Relaxed point defects in Pb2Pa2O7 (Cmmm)

Each is one defect in a periodic cell, named by the atoms that it adds and removes. Nearby atoms may have rearranged, and its site needn't be the most stable one. Unless it was free, the lattice is the bulk crystal's, which may come from another functional.

One interstitial H atom (HO42Pa12Pb12, charge +1), loosely relaxed in HSE06:
67
Lattice="0 8.2674 5.6866 0 -8.2674 5.6866 10.8674 4.1337 0" pbc="T T T"
O 0.008 -0.006 1.425
O 1.877 2.037 1.533
O 8.959 2.129 1.588
O 5.453 2.17 1.615
Pa 3.592 -2.39 2.834
O 3.752 0 2.848
Pa 10.849 2.214 2.79
Pa 3.599 2.387 2.834
Pa 10.859 6.053 2.787
Pa 7.225 1.926 2.929
Pa 7.247 6.348 2.936
O 7.227 4.129 3.135
H 4.668 -0.005 3.163
O 1.777 -2.135 4.079
O 9.101 -1.996 4.135
O 0 -0.004 4.068
O 5.325 2.029 4.15
O 9.115 2.002 4.136
O 1.783 2.132 4.077
O 1.759 6.188 4.075
O 9.133 6.265 4.136
O 3.61 -4.191 4.161
O 5.319 -2.028 4.151
O 3.614 4.19 4.161
O 5.383 6.252 4.181
O 7.187 0.003 4.298
O 7.229 8.265 4.303
Pb 9.05 -4.13 5.619
Pb 9.051 4.129 5.613
Pb 1.785 8.266 5.625
Pb 1.759 -4.117 5.725
Pb 5.444 -4.142 5.653
Pb 1.798 0.001 5.673
Pb 1.763 4.117 5.721
Pb 5.444 4.142 5.658
Pb 5.414 8.266 5.716
Pb 9.027 -0.002 5.761
Pb 9.024 8.269 5.795
Pb 5.436 0.002 5.86
O 10.854 4.138 7.113
O 3.586 -4.07 7.194
O 1.818 -2.024 7.204
O 1.811 2.029 7.207
O 3.586 4.071 7.193
O 1.871 6.226 7.222
O 5.479 -2.097 7.314
O 8.976 -2.138 7.275
O 7.246 -0.004 7.342
O 5.474 2.095 7.312
O 8.967 2.134 7.274
O 5.446 6.102 7.301
O 8.949 6.142 7.273
O 7.187 8.271 7.35
O 0.004 -4.147 8.289
O 10.859 8.281 8.298
Pa 3.606 -2.177 8.533
O 3.612 0.002 8.493
Pa 3.601 2.18 8.531
Pa 10.846 2.217 8.473
Pa 10.838 6.05 8.474
Pa 7.24 1.919 8.62
Pa 7.218 6.342 8.613
O 7.22 4.139 8.821
O 9.118 1.996 9.823
O 1.754 2.08 9.76
O 10.838 4.137 9.76
O 5.378 2.014 9.868

One interstitial H atom (HO42Pa12Pb12, atomic moments summing to 0.9 μB), loosely relaxed in HSE06:
67
Lattice="0 8.2674 5.6866 0 -8.2674 5.6866 10.8674 4.1337 0" pbc="T T T"
O 0.011 0.01 1.417
O 1.878 2.039 1.529
O 5.44 2.182 1.618
O 8.961 2.153 1.591
Pa 3.578 -2.377 2.835
O 3.726 0.019 2.839
Pa 10.84 2.222 2.782
Pa 3.6 2.392 2.835
Pa 10.856 6.052 2.783
Pa 7.221 1.922 2.931
Pa 7.248 6.342 2.944
O 7.224 4.131 3.15
H 4.644 -0.01 3.151
O 1.757 -2.131 4.084
O 0 0.008 4.064
O 9.124 2.003 4.134
O 1.781 2.135 4.078
O 1.767 6.182 4.074
O 9.136 6.269 4.138
O 3.596 -4.206 4.163
O 5.229 -2.006 4.184
O 9.194 -1.976 4.167
O 5.306 2.03 4.151
O 3.611 4.196 4.166
O 5.382 6.251 4.183
O 7.189 0.054 4.325
O 7.231 8.252 4.305
Pb 5.44 -4.125 5.627
Pb 9.051 -4.11 5.591
Pb 9.053 4.15 5.642
Pb 1.794 8.262 5.617
Pb 1.759 -4.125 5.713
Pb 1.804 -0.009 5.662
Pb 9.038 0.007 5.75
Pb 1.754 4.114 5.722
Pb 5.437 4.167 5.687
Pb 5.412 8.27 5.74
Pb 9.032 8.271 5.817
Pb 5.428 0.007 5.855
O 0.003 -0.021 7.102
O 3.585 -4.066 7.19
O 1.827 -2.032 7.2
O 1.823 2.016 7.196
O 3.572 4.057 7.189
O 1.854 6.234 7.21
O 9.035 6.157 7.246
O 5.483 -2.105 7.315
O 8.973 -2.145 7.28
O 7.245 -0.013 7.35
O 5.465 2.09 7.308
O 8.981 2.128 7.27
O 5.355 6.127 7.279
O 7.188 8.323 7.318
O 0.012 -4.157 8.285
O 0.015 4.171 8.279
Pa 3.611 -2.182 8.531
O 3.611 -0.012 8.485
Pa 3.604 2.172 8.53
Pa 10.851 2.209 8.467
Pa 10.846 6.059 8.467
Pa 7.245 1.911 8.631
Pa 7.218 6.333 8.628
O 7.218 4.051 8.838
O 9.141 1.984 9.823
O 1.764 2.07 9.762
O 10.852 4.116 9.754
O 5.364 2.003 9.869

One interstitial H atom (HO42Pa12Pb12, charge -1), relaxed in HSE06:
67
Lattice="0 8.2674 5.6866 0 -8.2674 5.6866 10.8674 4.1337 0" pbc="T T T"
O 1.763 2.144 1.547
O 5.472 2.135 1.541
O 9.052 2.055 1.619
O 10.85 4.154 1.641
O 3.617 -0.015 2.516
Pa 3.623 -2.182 2.634
Pa 3.617 2.248 2.744
Pa 0.014 1.922 2.874
Pa 7.225 1.924 2.87
Pa 10.837 2.216 2.927
O 7.242 4.135 2.914
Pa 7.26 6.359 2.852
O 0.002 4.131 2.952
O 10.854 -0.02 3.08
O 3.629 -4.119 4.049
O 3.616 4.165 4.046
O 1.896 -1.981 4.057
O 5.354 -1.975 4.058
O 1.897 2.008 4.089
O 5.347 2.011 4.083
O 1.803 6.239 4.092
O 5.446 6.232 4.084
O 9.069 -2.059 4.227
O 9.018 2.103 4.19
O 9.062 6.193 4.157
O 7.28 8.264 4.188
O -0.001 0.016 4.282
O 7.253 0.017 4.268
Pb 1.824 -4.104 5.573
Pb 5.429 -4.109 5.576
Pb 1.813 4.172 5.603
Pb 5.426 4.178 5.604
Pb 9.069 -4.136 5.702
Pb 1.825 -0.002 5.73
Pb 5.426 -0.002 5.727
Pb 9.066 0.01 5.708
Pb 9.057 4.166 5.721
Pb 9.042 8.287 5.708
Pb 1.86 8.138 5.783
Pb 5.394 8.15 5.773
H 3.621 6.611 6.129
O 3.626 -4.109 7.087
O 3.618 4.145 7.093
O 1.781 -2.093 7.226
O 5.463 -2.081 7.216
O 0.016 0.005 7.24
O 7.239 0.012 7.241
O 1.566 6.087 7.215
O 5.679 6.078 7.218
O 9.064 -2.046 7.279
O 1.777 2.12 7.254
O 5.477 2.125 7.255
O 9.037 2.093 7.31
O 9.083 6.2 7.338
O 7.26 8.283 7.311
O 3.622 -0.021 8.381
Pa 3.625 -2.201 8.471
Pa 3.628 2.23 8.487
Pa 0.023 1.912 8.599
Pa 7.236 1.911 8.594
Pa 10.855 2.225 8.552
Pa 7.276 6.347 8.618
O 7.267 4.109 8.779
O 1.883 2.028 9.804
O 5.374 2.025 9.804
O 9.071 2.043 9.879
O 10.837 4.131 9.869
